Relaxed structures: I4mm Pb2ZrTiO6(110) [perovskite (100)] on Pbca PdSe2(001)

1 cell of Pb2ZrTiO6(110) on 1 of PdSe2(001), with [1-1-1] along [100]; the film is strained by +3.1% and −0.7% in the plane and −0.6% along its normal. The learned potential PET-MAD placed the film on the substrate, for up to three pairs of terminations. DFT then relaxed up to 6 Å on each side of the interface, with the rest of the substrate held and the rest of the film rigid, and the same atoms of each slab alone.

The strained slab of I4mm Pb2ZrTiO6(110) [perovskite (100)] alone (30 O, 10 Pb, 5 Ti and 5 Zr atoms), relaxed in r2SCAN+rVV10:
50
Lattice="5.7768 0 0 0 5.9009 0 0 0 32" pbc="T T F"
O 4.461 1.323 7.014
O 4.459 4.112 7.01
O 1.533 1.316 7.062
O 1.53 4.124 7.066
Zr 3.165 5.668 7.098
Ti 0.279 2.715 7.184
Pb 3.224 2.716 8.581
O 0.066 2.723 8.963
O 2.958 5.67 9.04
Pb 0.474 5.651 9.106
O 1.5 1.12 10.987
Zr 0.255 2.7 11.041
O 1.512 4.302 11.005
O 4.408 4.262 11.041
Ti 3.223 5.664 11.04
O 4.383 1.212 11.065
Pb 0.505 5.604 12.908
O 2.882 5.69 12.944
Pb 3.394 2.657 13.111
O 5.773 2.75 13.076
O 1.464 1.269 15.005
O 4.377 1.358 15.004
Ti 0.325 2.716 15.009
O 4.38 4.071 15.009
O 1.468 4.192 15.012
Zr 3.151 5.643 15.008
Pb 3.393 2.654 16.903
O 5.771 2.74 16.939
Pb 0.506 5.608 17.106
O 2.885 5.701 17.072
O 1.491 1.121 19.005
O 4.357 1.241 19.008
Zr 0.262 2.692 19.004
O 4.353 4.22 19.001
O 1.489 4.309 18.999
Ti 3.213 5.667 19.004
Pb 0.474 5.579 20.882
O 2.893 5.634 20.935
Pb 3.358 2.863 21.012
O 5.746 2.797 21.062
O 4.162 3.974 22.942
O 1.233 4.447 22.906
Ti 0.289 2.706 23.041
Zr 3.147 5.782 23.023
O 4.617 1.249 23.12
O 1.682 1.501 23.075
Pb 3.479 2.96 24.884
O 0.033 3.084 24.872
Pb 0.541 5.371 24.923
O 2.813 5.288 24.983

The interface (30 O, 10 Pb, 12 Pd, 24 Se, 5 Ti and 5 Zr atoms), relaxed in r2SCAN+rVV10:
86
Lattice="5.7768 0 0 0 5.9009 0 0 0 56" pbc="T T F"
Se 3.528 2.279 7.325
Se 5.144 5.23 7.326
Pd 2.916 0.036 8.111
Pd 5.754 2.988 8.115
Se 0.643 0.716 8.769
Se 2.252 3.667 8.77
Se 3.531 0.692 11.136
Se 5.135 3.641 11.137
Pd 0 0 11.841
Pd 2.888 2.95 11.841
Se 0.646 2.25 12.563
Se 2.242 5.2 12.563
Se 3.534 2.25 14.992
Se 5.131 5.2 14.992
Pd 2.888 0 15.714
Pd 0 2.95 15.714
Se 0.646 0.701 16.435
Se 2.242 3.651 16.435
Se 3.534 0.701 18.864
Se 5.131 3.651 18.864
Pd 0 0 19.586
Pd 2.888 2.95 19.586
Se 0.646 2.25 20.308
Se 2.242 5.2 20.308
Se 3.534 2.25 22.737
Se 5.131 5.2 22.737
Pd 2.888 0 23.459
Pd 0 2.95 23.459
Se 0.647 0.701 24.176
Se 2.243 3.651 24.178
Se 3.561 0.747 26.556
Se 5.141 3.703 26.588
Pd 0.036 0.05 27.288
Pd 2.885 2.995 27.271
Se 0.652 2.294 28.038
Se 2.285 5.241 28.03
Pb 4.964 4.529 30.692
O 1.441 4.551 30.67
O 4.484 0.91 30.785
Pb 2.184 1.084 30.828
O 3.255 2.696 32.525
Ti 4.754 1.251 32.634
O 0.333 2.496 32.621
Zr 1.81 4.098 32.628
O 2.875 5.868 32.715
O 5.718 5.467 32.757
Pb 2.023 1.107 34.645
O 4.405 1.195 34.593
O 1.558 4.23 34.715
Pb 4.926 4.265 34.766
Zr 4.7 1.27 36.648
O 0.153 2.842 36.648
Ti 1.875 4.197 36.648
O 0.15 5.555 36.643
O 3.014 5.644 36.644
O 3.018 2.721 36.651
Pb 4.943 4.259 38.542
O 1.544 4.173 38.578
O 4.435 1.212 38.71
Pb 2.056 1.306 38.745
Ti 4.763 1.246 40.643
O 3.039 2.604 40.638
O 0.126 2.693 40.64
Zr 1.812 4.221 40.643
O 0.13 5.672 40.647
O 3.041 5.792 40.644
Pb 2.055 1.309 42.537
O 4.432 1.223 42.573
O 1.546 4.163 42.706
Pb 4.944 4.256 42.74
Zr 4.686 1.264 44.614
O 3.042 2.745 44.588
Ti 1.891 4.194 44.609
O 0.164 5.557 44.634
O 3.072 5.592 44.603
O 0.148 2.846 44.654
Pb 4.914 4.223 46.522
O 1.613 4.188 46.608
O 4.52 1.226 46.687
Pb 1.888 1.242 47.093
Ti 4.73 1.241 48.467
O 0.205 2.632 48.606
O 3.134 2.632 48.629
Zr 1.828 4.19 48.551
O 0.204 5.73 48.601
O 3.127 5.736 48.638

The strained slab of I4mm Pb2ZrTiO6(110) [perovskite (100)] alone (30 O, 10 Pb, 5 Ti and 5 Zr atoms), relaxed in r2SCAN+rVV10:
50
Lattice="5.7768 0 0 0 5.9009 0 0 0 32" pbc="T T F"
O 1.469 4.595 7.025
O 4.462 0.88 7.135
Pb 2.134 1.014 7.126
Pb 4.979 4.5 7.094
O 0.344 2.48 8.923
O 3.283 2.722 8.879
Ti 4.724 1.263 8.964
Zr 1.816 4.095 8.978
O 5.689 5.443 9.105
O 2.843 5.895 9.065
O 4.407 1.189 10.938
Pb 2.015 1.113 10.992
O 1.554 4.235 11.062
Pb 4.915 4.285 11.117
Zr 4.698 1.279 12.995
O 3.016 2.73 12.999
O 0.151 2.85 12.996
Ti 1.873 4.205 12.996
O 0.148 5.563 12.991
O 3.012 5.652 12.992
O 1.542 4.181 14.926
Pb 4.941 4.267 14.89
O 4.432 1.22 15.058
Pb 2.053 1.314 15.093
Ti 4.761 1.254 16.991
O 3.036 2.612 16.986
O 0.124 2.702 16.988
Zr 1.81 4.229 16.991
O 0.128 5.68 16.994
O 3.039 5.801 16.991
O 4.43 1.231 18.921
Pb 2.053 1.317 18.885
O 1.544 4.171 19.054
Pb 4.942 4.264 19.088
O 3.039 2.753 20.936
Zr 4.684 1.272 20.962
O 0.146 2.854 21.002
Ti 1.889 4.203 20.957
O 0.162 5.565 20.982
O 3.07 5.6 20.951
Pb 4.912 4.231 22.87
O 4.518 1.235 23.035
O 1.611 4.196 22.956
Pb 1.886 1.25 23.441
Ti 4.728 1.25 24.814
Zr 1.825 4.199 24.899
O 0.202 5.738 24.949
O 0.203 2.64 24.954
O 3.132 2.64 24.977
O 3.125 5.745 24.986
